Relaxed structures from a DFT study of these cases:
- Sn on Ga's site near the interface of amorphous HfO2 on amorphous InGa3Zn2O8
- Sn on Ga's site with added H near the interface of amorphous HfO2 on amorphous InGa3Zn2O8

They can include metastable forms and reference structures, such as a clean host or a free molecule. Learned potentials proposed many of the starting structures, and made any amorphous part.

A periodic cell (Ga29Hf40In10O160SnZn20, charge +1), relaxed in r2SCAN:
260
Lattice="11 0 0 0 11 0 0 0 25.96" pbc="T T T"
O 6.295 8.396 0.009
Ga 0.872 4.864 0.181
O 0.635 1.339 0.373
Ga 1.818 9.364 0.546
O 4.525 5.752 0.726
O 4.29 10.987 0.661
O 0.538 8.062 0.822
O 10.276 5.847 0.95
O 3.453 8.46 0.909
Zn 4.772 1.891 0.969
In 9.752 2.432 1.092
O 7.703 9.963 1.33
Zn 7.29 0.854 1.724
O 1.836 5.506 1.676
O 7.192 5.864 1.707
Zn 7.088 7.971 1.786
In 9.787 9.811 1.845
O 1.038 10.363 1.941
Zn 5.713 4.575 2.043
Ga 1.411 1.285 2.123
O 6.224 2.616 2.129
Ga 4.507 9.765 2.089
O 3.163 2.019 2.167
Ga 0.518 6.777 2.27
O 9.039 7.783 2.349
O 0.599 3.02 2.398
O 9.343 0.861 2.488
O 8.924 3.727 2.55
Ga 8.911 5.615 2.52
In 3.479 6.755 2.45
Zn 2.623 3.833 2.684
O 5.241 8.068 2.854
O 5.787 0.045 2.99
O 1.726 7.848 3.163
O 4.253 4.868 3.351
O 3.351 10.161 3.478
Zn 7.549 2.91 3.59
O 10.605 5.799 3.566
Zn 4.081 1.007 3.678
Ga 1.514 9.654 3.732
Ga 0.17 4.066 3.894
O 10.315 9.627 4.016
O 1.178 0.741 4.066
O 8.19 6.028 4.292
In 10.094 0.796 4.518
In 9.075 7.922 4.511
Ga 6.762 10.623 4.472
O 1.908 4.262 4.572
Ga 5.473 7.84 4.7
O 7.114 8.857 4.702
O 3.507 6.857 4.855
O 8.05 0.908 4.991
O 10.258 2.966 5.06
O 6.657 3.533 5.113
Ga 3.51 4.997 5.136
O 3.72 1.972 5.24
Ga 7.256 5.169 5.575
O 1.621 9.287 5.596
O 5.917 6.401 5.722
O 5.87 0.216 5.978
In 1.937 1.248 5.979
Ga 2.776 7.993 6.079
Zn 5.133 2.829 6.157
O 4.586 8.662 6.332
O 9.739 7.861 6.495
O 10.842 0.331 6.585
Zn 10.987 9.317 6.645
Ga 7.457 1.03 6.797
Ga 10.487 3.366 6.834
O 4.113 4.453 6.81
Ga 4.747 10.346 7.111
O 1.151 2.688 7.288
O 7.955 5.185 7.312
O 10.525 5.113 7.382
Zn 5.683 7.236 7.397
O 3.031 10.984 7.361
O 6.372 2.293 7.588
O 9.165 2.307 7.647
Ga 9.129 6.606 7.699
O 2.071 7.367 7.669
O 8.339 10.72 7.842
Zn 1.09 5.747 8.071
Ga 9.95 0.607 8.246
O 7.393 7.636 8.292
O 5.79 10.409 8.613
In 7.747 3.58 8.7
Ga 4.281 4.558 8.709
O 0.368 9.775 8.653
O 4.554 6.581 8.828
Ga 2.2 10.199 8.816
Zn 1.92 2.381 8.946
Ga 7.433 9.406 8.927
Zn 5.52 1.469 9.213
O 3.864 2.759 9.155
O 10.138 6.954 9.329
Ga 2.878 7.316 9.412
O 2.439 5.332 9.475
O 3.52 9.093 9.476
O 6.04 4.568 9.57
O 2.066 0.576 9.97
O 9.952 0.949 10.098
O 7.25 1.99 10.085
Ga 10.71 8.721 10.055
In 6.247 6.608 10.156
O 8.899 9.322 10.248
O 6.368 8.814 10.531
O 8.877 4.191 10.579
O 1.391 7.789 10.552
O 1.289 2.835 10.724
Ga 4.798 9.835 10.7
O 4.937 0.647 10.878
Ga 8.319 0.822 11.043
Ga 1.955 4.534 11.132
Sn 9.659 6.017 11.074
Zn 0.595 0.384 11.152
In 3.354 1.869 11.264
O 7.943 6.851 11.302
Zn 7.216 3.397 11.547
O 0.243 4.975 11.578
O 3.576 3.927 11.714
O 4.997 6.646 11.831
Ga 7.848 8.774 11.804
O 0.119 9.54 11.893
In 10.278 2.994 11.998
O 7.636 10.62 12.277
Ga 1.182 7.964 12.439
O 4.332 9.248 12.37
O 8.315 2.018 12.522
Ga 4.688 5.049 12.558
O 10.463 7.044 12.743
O 10.935 1.179 12.795
O 2.735 0.832 12.94
O 6.214 4.101 12.922
O 2.171 6.339 12.914
Zn 5.588 8.001 13.182
O 1.289 3.555 13.405
O 7.505 8.149 13.514
Zn 10.303 10.385 13.47
O 9.707 4.226 13.657
Zn 3.389 10.131 13.682
Hf 0.418 5.371 13.792
Hf 7.332 0.806 14.098
O 1.902 8.566 14.14
Hf 1.479 1.762 14.18
O 4.365 5.25 14.418
O 5.625 2.026 14.714
Zn 8.425 6.88 14.659
O 8.869 10.69 14.747
Hf 3.147 6.907 14.758
Hf 5.864 4.028 14.998
O 4.852 7.979 14.981
O 0.502 10.913 15.097
O 8.331 2.168 15.334
O 7.492 5.124 15.329
O 6.049 10.615 15.262
O 1.706 5.568 15.403
O 10.158 5.946 15.44
O 3.228 10.536 15.545
O 2.885 2.32 15.558
O 0.091 2.376 15.638
Hf 9.287 4.012 15.743
Hf 9.836 0.882 16.12
Hf 4.552 0.959 16.14
Hf 1.468 9.491 16.205
O 7.805 7.692 16.341
Hf 6.113 8.882 16.453
O 2.587 7.677 16.627
O 10.904 8.113 16.704
O 5.551 4.051 16.979
O 10.981 4.193 17.087
Hf 0.692 6.252 17.068
Hf 1.797 3.06 17.16
O 10.151 10.417 17.5
O 5.933 1.269 17.593
O 8.469 4.403 17.578
O 5.384 7.252 17.578
Hf 6.871 5.758 17.78
Hf 9.105 8.522 17.775
O 7.488 9.778 17.838
O 9.445 1.888 17.886
O 3.5 1.986 17.929
O 4.904 9.802 17.889
O 2.144 10.112 17.918
O 2.202 4.872 18.04
O 1.007 1.786 18.474
Hf 3.624 8.153 18.451
Hf 5.304 2.939 18.759
O 8.209 6.92 18.781
Hf 10.007 3.71 18.891
O 10.73 5.836 18.89
O 1.618 7.577 19.004
Hf 6.402 0.012 19.214
Hf 10.065 0.467 19.251
Hf 2.68 0.555 19.324
O 6.045 4.901 19.369
O 10.113 8.511 19.554
O 3.796 6.548 19.709
O 6.917 2.17 19.774
Hf 1.758 5.681 19.929
O 4.638 0.963 19.989
O 3.249 9.49 20.102
O 8.352 10.853 20.112
O 8.794 4.576 20.21
O 0.77 10.861 20.189
O 0.692 3.94 20.283
O 4.243 3.482 20.421
O 9.842 2.137 20.454
Hf 9.456 6.535 20.464
Hf 0.944 8.835 20.541
O 6.142 9.78 20.916
O 2.364 1.688 21.099
Hf 4.74 5.371 21.159
Hf 7.624 3.28 21.306
O 0.399 6.837 21.278
O 8.078 7.731 21.354
Hf 0.545 2.339 21.529
O 2.639 5.594 21.746
Hf 8.095 9.673 21.817
Hf 4.372 9.078 21.863
O 10.275 9.522 21.936
Hf 4.223 2.046 21.985
O 6.636 4.928 21.96
O 5.304 7.213 22.021
O 2.288 8.463 22.146
O 9.129 5.701 22.448
O 6.239 2.157 22.498
O 4.225 10.995 22.514
O 4.249 3.997 22.889
Hf 7.234 6.698 22.945
O 8.712 2.828 22.951
O 0.474 3.51 23.124
Hf 1.636 6.785 23.078
O 0.436 0.961 23.218
O 7.194 8.737 23.497
O 8.67 10.792 23.502
Hf 10.667 10.182 23.754
Hf 9.649 4.409 23.888
O 3.17 1.74 24.013
O 0.321 8.226 23.961
O 4.281 8.948 24.012
Hf 7.114 2.208 24.411
O 3.109 6.378 24.401
O 0.315 5.811 24.512
O 5.8 5.978 24.46
Hf 3.926 10.886 24.552
O 6.071 0.328 24.69
Hf 1.272 2.2 24.659
O 8.491 6.576 24.715
Hf 4.146 4.494 24.775
O 1.922 10.31 24.95
O 8.025 3.942 25.067
Hf 7.497 9.973 25.159
Hf 4.639 7.475 25.348
O 5.425 3.014 25.398
Hf 10.194 7.379 25.396
O 10.677 3.509 25.528
O 2.333 3.841 25.466
O 9.603 9.429 25.515
Zn 7.205 5.506 25.805
O 8.213 1.288 25.896

A periodic cell (Ga29Hf40In10O160SnZn20, net moment 1 μB), relaxed in r2SCAN:
260
Lattice="11 0 0 0 11 0 0 0 25.96" pbc="T T T"
O 6.307 8.391 -0.001
Ga 0.867 4.867 0.186
O 0.634 1.344 0.361
Ga 1.821 9.36 0.538
O 4.285 10.994 0.649
O 4.525 5.755 0.712
O 0.58 8.023 0.783
O 10.269 5.842 0.947
O 3.462 8.466 0.9
Zn 4.772 1.897 0.976
In 9.743 2.442 1.09
O 7.69 9.975 1.325
Zn 7.285 0.865 1.725
O 1.836 5.505 1.675
O 7.189 5.872 1.704
Zn 7.089 7.978 1.791
In 9.776 9.828 1.846
O 1.022 10.357 1.918
Ga 1.402 1.289 2.116
O 6.229 2.614 2.127
Zn 5.734 4.571 2.076
Ga 4.506 9.771 2.084
O 3.155 2.025 2.155
Ga 0.514 6.777 2.265
O 9.053 7.795 2.326
O 0.59 3.029 2.385
O 9.336 0.871 2.48
O 8.903 3.724 2.546
Ga 8.904 5.608 2.522
In 3.477 6.762 2.452
Zn 2.627 3.837 2.682
O 5.242 8.075 2.845
O 5.773 0.049 2.984
O 1.716 7.855 3.152
O 4.254 4.879 3.344
O 3.335 10.166 3.456
Zn 7.57 2.86 3.62
O 10.599 5.799 3.559
Zn 4.068 1.008 3.675
Ga 1.499 9.661 3.723
Ga 0.174 4.069 3.893
O 1.174 0.748 4.043
O 10.316 9.638 4.002
O 8.178 6.045 4.277
In 10.091 0.802 4.52
In 9.081 7.93 4.504
Ga 6.757 10.641 4.468
O 1.912 4.272 4.558
Ga 5.48 7.859 4.695
O 7.121 8.873 4.679
O 3.498 6.869 4.846
O 8.033 0.958 4.96
O 10.25 2.973 5.052
O 6.628 3.558 5.085
Ga 3.513 5.011 5.135
O 3.714 1.97 5.235
Ga 7.248 5.179 5.563
O 1.62 9.303 5.587
O 5.91 6.416 5.715
O 5.881 0.223 5.984
In 1.932 1.237 5.977
Zn 5.126 2.834 6.15
Ga 2.78 8.013 6.075
O 4.59 8.677 6.322
O 9.741 7.869 6.487
O 10.839 0.336 6.574
Zn 10.99 9.322 6.653
Ga 7.468 1.055 6.795
Ga 10.484 3.369 6.83
O 4.11 4.459 6.806
Ga 4.753 10.357 7.116
O 1.154 2.7 7.276
O 7.941 5.196 7.301
O 10.518 5.123 7.36
Zn 5.681 7.244 7.397
O 3.034 10.99 7.369
O 6.366 2.309 7.583
O 9.156 2.307 7.637
Ga 9.123 6.615 7.693
O 2.072 7.391 7.668
O 8.339 10.726 7.832
Zn 1.097 5.757 8.019
Ga 9.952 0.608 8.251
O 7.391 7.646 8.294
O 5.787 10.419 8.625
In 7.745 3.595 8.695
Ga 4.279 4.558 8.705
O 0.364 9.792 8.659
O 4.552 6.583 8.829
Ga 2.203 10.197 8.822
Zn 1.917 2.349 8.932
Ga 7.434 9.417 8.93
Zn 5.518 1.471 9.211
O 3.856 2.757 9.163
O 10.139 6.963 9.323
O 2.431 5.33 9.44
Ga 2.875 7.319 9.416
O 3.523 9.094 9.488
O 6.035 4.567 9.589
O 2.076 0.567 9.99
O 9.937 0.962 10.11
O 7.244 1.999 10.08
Ga 10.71 8.724 10.055
In 6.245 6.614 10.159
O 8.898 9.33 10.255
O 6.367 8.819 10.542
O 8.881 4.196 10.595
O 1.391 7.791 10.567
O 1.251 2.819 10.705
Ga 4.799 9.842 10.708
O 4.952 0.654 10.896
Ga 8.298 0.828 11.047
Zn 0.578 0.397 11.149
Ga 1.931 4.508 11.062
Sn 9.666 6.031 11.071
In 3.358 1.869 11.266
O 7.941 6.854 11.316
Zn 7.189 3.413 11.53
O 0.26 4.992 11.592
O 3.539 3.936 11.711
O 4.987 6.655 11.835
Ga 7.85 8.776 11.809
O 0.119 9.552 11.908
In 10.255 3.001 11.986
O 7.641 10.622 12.294
O 4.332 9.259 12.383
O 8.279 2.029 12.531
Ga 1.175 7.981 12.456
Ga 4.652 5.059 12.553
O 10.923 1.194 12.805
O 10.463 7.048 12.767
O 6.181 4.106 12.914
O 2.739 0.847 12.954
O 2.175 6.381 12.956
Zn 5.586 8.004 13.182
O 1.295 3.561 13.42
O 7.501 8.159 13.527
Zn 10.286 10.396 13.469
O 9.716 4.226 13.666
Zn 3.384 10.141 13.69
Hf 0.433 5.374 13.793
Hf 7.329 0.816 14.099
Hf 1.469 1.771 14.178
O 1.898 8.594 14.17
O 4.36 5.263 14.424
O 5.625 2.038 14.715
Zn 8.44 6.892 14.652
Hf 3.145 6.919 14.773
O 8.863 10.697 14.76
Hf 5.864 4.042 14.985
O 4.852 7.992 14.989
O 0.494 10.924 15.108
O 8.332 2.176 15.34
O 7.494 5.131 15.322
O 6.041 10.627 15.272
O 1.712 5.568 15.419
O 10.163 5.955 15.446
O 2.88 2.328 15.563
O 3.23 10.549 15.559
O 0.088 2.384 15.651
Hf 9.289 4.02 15.736
Hf 9.832 0.89 16.126
Hf 4.549 0.977 16.136
Hf 1.464 9.502 16.204
O 7.803 7.698 16.342
Hf 6.111 8.89 16.452
O 2.581 7.685 16.642
O 10.9 8.123 16.708
O 5.552 4.056 16.975
O 10.977 4.201 17.092
Hf 0.687 6.26 17.066
Hf 1.791 3.068 17.159
O 10.148 10.425 17.508
O 5.926 1.274 17.597
O 8.466 4.411 17.575
O 5.38 7.256 17.576
Hf 6.868 5.764 17.774
Hf 9.102 8.53 17.776
O 7.489 9.788 17.84
O 9.438 1.892 17.895
O 3.496 2 17.934
O 4.911 9.799 17.908
O 2.147 10.119 17.924
O 2.199 4.878 18.046
O 1.002 1.794 18.476
Hf 3.621 8.162 18.455
Hf 5.302 2.949 18.757
O 8.205 6.926 18.78
Hf 10 3.716 18.889
O 10.726 5.845 18.89
O 1.613 7.587 19.013
Hf 6.395 0.015 19.216
Hf 10.059 0.472 19.257
Hf 2.675 0.564 19.324
O 6.037 4.911 19.365
O 10.109 8.519 19.556
O 3.792 6.556 19.713
O 6.913 2.177 19.773
Hf 1.752 5.688 19.929
O 4.632 0.968 19.991
O 3.242 9.497 20.109
O 8.345 10.86 20.116
O 8.784 4.582 20.202
O 0.768 10.87 20.191
O 0.681 3.95 20.282
O 4.242 3.488 20.421
O 9.832 2.144 20.461
Hf 9.453 6.54 20.461
Hf 0.942 8.842 20.546
O 6.14 9.787 20.924
O 2.358 1.702 21.098
Hf 4.736 5.376 21.16
Hf 7.624 3.283 21.305
O 0.394 6.843 21.279
O 8.075 7.736 21.349
Hf 0.538 2.35 21.53
O 2.633 5.596 21.745
Hf 8.097 9.676 21.82
Hf 4.368 9.082 21.865
O 10.276 9.533 21.934
Hf 4.218 2.053 21.987
O 6.633 4.931 21.955
O 5.305 7.218 22.019
O 2.283 8.466 22.152
O 9.126 5.701 22.433
O 4.215 0.001 22.509
O 6.236 2.16 22.491
O 4.247 4.005 22.89
Hf 7.236 6.699 22.941
O 8.703 2.84 22.957
O 0.463 3.522 23.121
Hf 1.629 6.786 23.081
O 0.432 0.968 23.213
O 7.212 8.732 23.501
O 8.673 10.795 23.502
Hf 10.669 10.186 23.757
Hf 9.634 4.427 23.9
O 0.301 8.223 23.948
O 3.162 1.745 24.008
O 4.286 8.954 24.008
Hf 7.107 2.208 24.409
O 3.112 6.388 24.391
O 0.312 5.814 24.511
O 5.804 5.981 24.451
Hf 3.917 10.891 24.55
O 6.065 0.327 24.675
Hf 1.265 2.212 24.654
O 8.502 6.536 24.703
Hf 4.145 4.501 24.781
O 1.913 10.301 24.935
O 8.019 3.933 25.083
Hf 7.496 9.984 25.162
Hf 4.644 7.478 25.349
O 5.418 3.012 25.388
Hf 10.189 7.382 25.4
O 10.672 3.513 25.523
O 2.329 3.85 25.458
O 9.605 9.428 25.518
Zn 7.192 5.502 25.808
O 8.209 1.277 25.88

A periodic cell (Ga29Hf40In10O160SnZn20, charge +1), relaxed in r2SCAN:
260
Lattice="11 0 0 0 11 0 0 0 25.96" pbc="T T T"
O 6.276 8.39 0.014
Ga 0.873 4.842 0.169
O 0.636 1.303 0.346
Ga 1.825 9.337 0.53
O 4.529 5.727 0.726
O 4.296 10.953 0.657
O 0.507 8.069 0.846
Zn 4.792 1.857 0.944
O 10.29 5.821 0.938
O 3.45 8.428 0.909
In 9.771 2.397 1.084
O 7.715 9.927 1.323
Zn 7.311 0.818 1.717
O 1.843 5.476 1.666
O 7.19 5.818 1.705
Zn 7.088 7.929 1.765
In 9.811 9.765 1.799
O 1.082 10.345 1.928
Zn 5.71 4.537 2.039
Ga 1.43 1.248 2.095
O 3.179 1.984 2.147
O 6.227 2.577 2.123
Ga 4.514 9.726 2.08
Ga 0.53 6.742 2.267
O 9.029 7.727 2.319
O 0.61 2.974 2.37
O 9.353 0.812 2.463
O 8.94 3.697 2.538
Ga 8.922 5.586 2.503
In 3.491 6.709 2.456
Zn 2.63 3.796 2.654
O 5.24 8.023 2.862
O 5.807 0.006 2.978
O 1.747 7.808 3.153
O 4.25 4.824 3.354
O 3.381 10.126 3.486
Zn 4.112 0.987 3.642
Zn 7.562 2.882 3.565
O 10.624 5.742 3.553
Ga 1.544 9.612 3.719
Ga 0.176 4.003 3.886
O 10.341 9.564 3.942
O 1.2 0.675 4.056
O 8.209 6.002 4.284
In 10.107 0.692 4.483
In 9.082 7.905 4.469
Ga 6.785 10.591 4.455
O 1.927 4.109 4.555
Ga 5.492 7.812 4.7
O 7.127 8.823 4.697
O 3.456 6.766 4.889
O 8.076 0.853 4.994
O 10.283 2.819 4.993
O 6.656 3.498 5.082
Ga 3.478 4.921 5.147
O 3.778 1.873 5.259
Ga 7.251 5.134 5.539
O 1.633 9.239 5.591
O 5.904 6.351 5.708
In 1.965 1.169 5.936
O 5.924 0.164 5.982
Ga 2.738 7.91 6.102
Zn 5.152 2.809 6.159
O 4.558 8.623 6.29
O 9.759 7.812 6.443
O 10.749 0.183 6.557
Zn 0.051 9.215 6.713
Ga 7.498 1.014 6.792
Ga 10.557 3.2 6.755
O 4.1 4.397 6.838
O 10.849 4.997 6.856
Ga 4.702 10.331 7.006
O 8.09 5.095 7.217
O 1.142 2.456 7.335
Ga 9.507 6.265 7.37
Zn 5.526 7.135 7.379
O 3.025 10.961 7.352
O 9.206 2.23 7.648
O 6.42 2.285 7.571
O 2.047 7.336 7.714
O 8.27 10.66 7.938
Ga 9.964 0.51 8.233
Zn 1.054 5.64 8.181
O 7.126 7.63 8.347
O 5.617 10.429 8.595
In 7.81 3.582 8.695
O 0.51 9.824 8.692
Ga 4.268 4.541 8.754
Ga 7.179 9.394 8.793
O 4.487 6.516 8.881
Ga 2.332 10.251 8.893
Zn 1.991 2.379 8.986
O 10.331 6.367 9.015
Zn 5.587 1.444 9.193
O 3.922 2.73 9.22
O 2.396 5.25 9.545
Ga 2.826 7.272 9.467
O 6.072 4.551 9.55
O 3.538 9.049 9.603
O 7.322 1.977 10.04
O 2.26 0.636 10.057
O 9.957 0.621 10.095
In 6.276 6.611 10.136
Ga 0.014 9.06 10.298
O 9.336 8.436 10.494
O 1.005 2.838 10.622
O 8.852 4.231 10.559
O 1.362 7.761 10.625
O 6.578 9.001 10.582
Ga 4.861 9.839 10.761
Sn 9.692 6.295 10.892
O 5.159 0.645 10.966
Ga 8.345 0.863 11.064
Zn 0.716 0.753 11.199
Ga 1.801 4.422 11.207
In 3.6 1.884 11.33
Zn 7.156 3.517 11.479
O 7.851 6.632 11.469
O 0.155 5.141 11.603
O 3.507 3.939 11.701
O 4.961 6.721 11.779
Ga 8.004 8.629 11.871
In 10.112 3.18 12.002
O 0.426 9.778 12.005
O 8.223 10.488 12.279
O 4.399 9.339 12.443
O 8.116 2.034 12.542
Ga 4.589 5.133 12.531
Ga 1.211 8.047 12.552
O 10.814 1.371 12.808
O 10.489 7.195 12.835
O 2.705 0.928 12.924
O 6.093 4.126 12.868
O 2.188 6.439 12.995
Zn 5.585 8.006 13.21
O 1.286 3.686 13.282
Zn 10.13 10.536 13.315
O 7.483 8.158 13.57
O 9.68 4.287 13.723
Zn 3.356 10.207 13.71
Hf 0.356 5.493 13.798
Hf 1.431 1.9 14.139
Hf 7.354 0.888 14.184
O 1.944 8.651 14.235
O 4.343 5.312 14.405
O 5.632 2.082 14.713
Zn 8.416 6.89 14.689
Hf 3.138 6.952 14.825
O 8.872 10.735 14.83
Hf 5.846 4.092 14.966
O 4.855 8.016 15.011
O 0.546 0.039 15.092
O 7.476 5.152 15.34
O 6.042 10.666 15.278
O 8.332 2.203 15.371
O 1.668 5.601 15.421
O 2.855 2.4 15.524
O 10.13 5.989 15.493
O 0.065 2.498 15.599
O 3.244 10.598 15.583
Hf 9.303 4.047 15.787
Hf 9.892 0.918 16.123
Hf 4.541 1.034 16.134
Hf 1.43 9.568 16.212
O 7.778 7.701 16.375
Hf 6.109 8.927 16.466
O 2.561 7.711 16.672
O 10.9 8.149 16.703
O 5.528 4.083 16.954
O 10.983 4.231 17.133
Hf 0.696 6.301 17.097
Hf 1.803 3.115 17.158
O 10.235 10.443 17.485
O 5.931 1.299 17.59
O 8.457 4.427 17.604
O 5.368 7.284 17.584
Hf 6.869 5.804 17.763
Hf 9.109 8.548 17.775
O 7.525 9.835 17.824
O 9.459 1.907 17.889
O 3.509 2.025 17.906
O 4.938 9.816 17.945
O 2.173 10.121 17.933
O 2.216 4.913 18.053
O 1.027 1.803 18.443
Hf 3.615 8.19 18.465
Hf 5.312 2.977 18.743
O 8.216 6.947 18.788
Hf 10.006 3.729 18.913
O 10.728 5.864 18.916
O 1.604 7.602 19.027
Hf 6.396 0.034 19.21
Hf 10.055 0.472 19.249
Hf 2.682 0.58 19.31
O 6.036 4.939 19.354
O 10.108 8.555 19.556
O 3.788 6.586 19.729
O 6.92 2.199 19.764
Hf 1.753 5.702 19.943
O 4.638 0.983 19.983
O 3.234 9.518 20.123
O 8.346 10.875 20.124
O 8.798 4.596 20.236
O 0.765 10.898 20.193
O 0.698 3.946 20.283
O 9.847 2.146 20.446
O 4.253 3.497 20.414
Hf 9.453 6.556 20.476
Hf 0.944 8.863 20.556
O 6.142 9.793 20.914
O 2.375 1.701 21.094
Hf 4.742 5.386 21.149
Hf 7.62 3.288 21.305
O 0.393 6.855 21.293
O 8.074 7.742 21.364
Hf 0.552 2.328 21.518
O 2.64 5.599 21.753
Hf 8.087 9.685 21.818
Hf 4.374 9.082 21.86
O 10.279 9.524 21.942
Hf 4.232 2.05 21.975
O 6.635 4.936 21.956
O 5.307 7.218 22.028
O 2.286 8.47 22.156
O 6.247 2.154 22.495
O 9.125 5.717 22.476
O 4.234 10.997 22.513
O 8.723 2.813 22.935
O 4.251 3.992 22.883
Hf 7.229 6.704 22.955
O 0.483 3.499 23.114
Hf 1.636 6.79 23.081
O 0.445 0.951 23.205
O 7.176 8.746 23.494
O 8.669 10.792 23.506
Hf 10.671 10.178 23.759
Hf 9.665 4.384 23.87
O 3.178 1.733 24.015
O 0.324 8.221 23.972
O 4.28 8.939 24.009
Hf 7.125 2.196 24.403
O 3.101 6.364 24.409
O 0.311 5.799 24.505
O 5.794 5.966 24.458
Hf 3.93 10.876 24.547
Hf 1.279 2.185 24.647
O 6.073 0.324 24.694
O 8.46 6.619 24.743
Hf 4.148 4.479 24.77
O 1.928 10.288 24.938
O 8.031 3.94 25.041
Hf 7.495 9.96 25.157
Hf 4.63 7.46 25.343
O 5.437 3.005 25.392
Hf 10.19 7.359 25.395
O 10.681 3.486 25.517
O 2.336 3.824 25.461
O 9.604 9.422 25.506
Zn 7.2 5.486 25.798
O 8.219 1.278 25.892
